Relaxed structures: Fm-3m Al(100) on P63/mmc ScTe(10-11)

7 cells of Al(100) on 1 of ScTe(10-11), with [001] along [1-210]; the film is strained by +3.6% and +1.8% in the plane and −2.6% along its normal. The learned potential PET-MAD placed the film on the substrate, for up to three pairs of terminations. DFT then relaxed up to 6 Å on each side of the interface, with the rest of the substrate held and the rest of the film rigid, and the same atoms of each slab alone.

The interface (Al42Sc16Te16), relaxed in r2SCAN+rVV10:
74
Lattice="4.1222 0 0 -2.0611 14.175 0 0 0 38.4" pbc="T T F"
Te 2.064 3.789 6.826
Te -0.002 7.678 7.108
Sc 2.056 9.546 8.103
Te -0.002 11.612 8.323
Sc 0.002 2.788 8.501
Sc 2.058 6.142 8.555
Sc 2.059 13.275 9.51
Te 2.06 1.172 9.957
Te -0.001 4.904 10.309
Te 2.059 8.41 10.642
Sc 0 10.502 11.119
Sc 2.061 3.514 11.871
Te 2.06 12.318 12.089
Sc 0 7.022 12.191
Sc 2.061 0.085 12.767
Te 0 2.12 13.467
Te 2.061 5.739 13.755
Te 0 9.358 14.043
Sc 2.061 11.393 14.743
Sc 0.001 4.407 15.276
Te 0.001 13.185 15.516
Sc 2.06 8.081 15.784
Sc 0.002 0.943 16.048
Te 2.062 2.889 16.722
Te -0.002 6.62 17.243
Te 2.058 10.352 17.759
Te 2.061 14.163 18.724
Sc 0.002 8.705 19.289
Te -0.003 3.933 19.521
Sc 2.057 5.935 19.493
Sc 0.003 12.22 19.513
Sc 2.06 1.907 19.675
Al 2.061 8.239 21.483
Al -0.002 6.315 21.674
Al 0.004 10.232 21.703
Al 2.068 12.195 21.755
Al 2.068 0.011 21.874
Al 0.009 2.017 21.928
Al 2.054 4.15 21.914
Al -0.002 4.195 23.742
Al 2.065 6.277 23.663
Al 0.003 8.216 23.666
Al 2.066 10.186 23.68
Al 0.002 0 23.808
Al 2.069 2.068 23.817
Al 0.005 12.182 23.784
Al 0.003 2.107 25.712
Al 2.064 4.16 25.683
Al 0.008 6.181 25.689
Al 2.059 8.189 25.675
Al 0.005 10.195 25.699
Al 2.063 12.202 25.733
Al 2.066 0.067 25.752
Al 0.003 0.078 27.702
Al 2.064 2.103 27.702
Al 0.003 4.128 27.702
Al 2.064 6.153 27.702
Al 0.003 8.178 27.702
Al 2.064 10.203 27.702
Al 0.003 12.229 27.702
Al 2.065 0.078 29.669
Al 0.004 2.103 29.669
Al 2.065 4.128 29.669
Al 0.004 6.153 29.669
Al 2.065 8.178 29.669
Al 0.004 10.203 29.669
Al 2.065 12.228 29.669
Al 0.004 0.077 31.656
Al 2.065 2.102 31.656
Al 0.004 4.127 31.656
Al 2.065 6.152 31.656
Al 0.004 8.177 31.656
Al 2.065 10.202 31.656
Al 0.004 12.227 31.656

The strained slab of Fm-3m Al(100) alone (Al42), relaxed in r2SCAN+rVV10:
42
Lattice="4.1222 0 0 -2.0611 14.175 0 0 0 23.04" pbc="T T F"
Al 2.066 0.085 6.579
Al 0.005 2.11 6.579
Al 2.066 4.135 6.579
Al 0.005 6.16 6.579
Al 2.066 8.185 6.579
Al 0.005 10.21 6.579
Al 2.066 12.235 6.579
Al 0.004 0.086 8.567
Al 2.065 2.111 8.567
Al 0.004 4.136 8.567
Al 2.065 6.161 8.567
Al 0.004 8.186 8.567
Al 2.065 10.211 8.567
Al 0.004 12.236 8.567
Al 2.065 0.087 10.531
Al 0.004 2.112 10.531
Al 2.065 4.137 10.531
Al 0.004 6.162 10.531
Al 2.065 8.187 10.531
Al 0.004 10.212 10.531
Al 2.065 12.237 10.531
Al 0.003 0.087 12.507
Al 2.064 2.112 12.507
Al 0.003 4.138 12.507
Al 2.064 6.162 12.507
Al 0.003 8.188 12.507
Al 2.064 10.213 12.507
Al 0.003 12.238 12.507
Al 2.065 0.087 14.474
Al 0.004 2.112 14.474
Al 2.065 4.137 14.474
Al 0.004 6.162 14.474
Al 2.065 8.187 14.474
Al 0.004 10.212 14.474
Al 2.065 12.237 14.474
Al 0.004 0.086 16.461
Al 2.065 2.111 16.461
Al 0.004 4.136 16.461
Al 2.065 6.161 16.461
Al 0.004 8.186 16.461
Al 2.065 10.211 16.461
Al 0.004 12.236 16.461

The interface (Al42Sc16Te16), relaxed in r2SCAN+rVV10:
74
Lattice="4.1222 0 0 -2.0611 14.175 0 0 0 38.4" pbc="T T F"
Te 2.059 6.623 6.596
Sc -0.003 8.53 7.564
Te 2.06 10.638 7.746
Sc 2.062 2.087 8.074
Sc -0.004 5.097 8.097
Sc -0.002 12.341 8.939
Te 0 0.306 9.274
Te 2.06 4.09 9.93
Te -0.001 7.485 10.133
Sc 2.06 9.598 10.549
Sc 0 2.568 11.276
Te -0.002 11.418 11.534
Sc 2.06 6.2 11.806
Sc 2.061 13.361 12.225
Te 2.061 1.221 12.925
Te 0 4.84 13.213
Te 2.061 8.459 13.501
Sc 0 10.494 14.201
Sc 2.061 3.546 14.798
Te 2.061 12.339 14.917
Sc 0.001 7.061 15.07
Sc 2.061 0.068 15.543
Te 0.001 2.057 16.321
Te 2.061 5.822 16.636
Te 0.001 9.442 17.151
Sc 2.062 11.538 17.677
Sc 0.003 4.363 18.036
Te 0.003 13.397 18.292
Sc 2.055 8.902 19.549
Te 2.069 3.019 19.646
Sc 0.007 0.684 19.709
Te -0.007 6.724 19.762
Al 2.059 11.934 21.328
Al -0.004 9.957 21.697
Al 0.01 14.011 21.837
Al 2.061 3.893 22.247
Al 2.056 8.044 22.206
Al 0.011 1.779 22.263
Al 0.011 5.894 22.278
Al 0.004 11.988 23.648
Al 2.064 10.135 23.858
Al 2.066 13.892 23.933
Al 0.001 8.076 24.006
Al 2.072 1.791 24.053
Al 0.008 3.849 24.069
Al 2.065 5.994 24.057
Al 2.064 3.887 25.931
Al 0.011 5.976 25.932
Al 2.068 8.013 25.927
Al 0.01 10.047 25.891
Al 2.071 12.007 25.859
Al 0.006 13.987 25.926
Al 0.008 1.845 25.958
Al 2.069 1.892 27.904
Al 0.008 3.917 27.904
Al 2.069 5.942 27.904
Al 0.008 7.967 27.904
Al 2.069 9.992 27.904
Al 0.008 12.017 27.904
Al 2.069 14.042 27.904
Al 0.009 1.891 29.871
Al 2.07 3.916 29.871
Al 0.009 5.941 29.871
Al 2.07 7.966 29.871
Al 0.009 9.991 29.871
Al 2.07 12.016 29.871
Al 0.009 14.041 29.871
Al 2.07 1.89 31.858
Al 0.009 3.915 31.858
Al 2.07 5.94 31.858
Al 0.009 7.965 31.858
Al 2.07 9.99 31.858
Al 0.009 12.015 31.858
Al 2.07 14.04 31.858
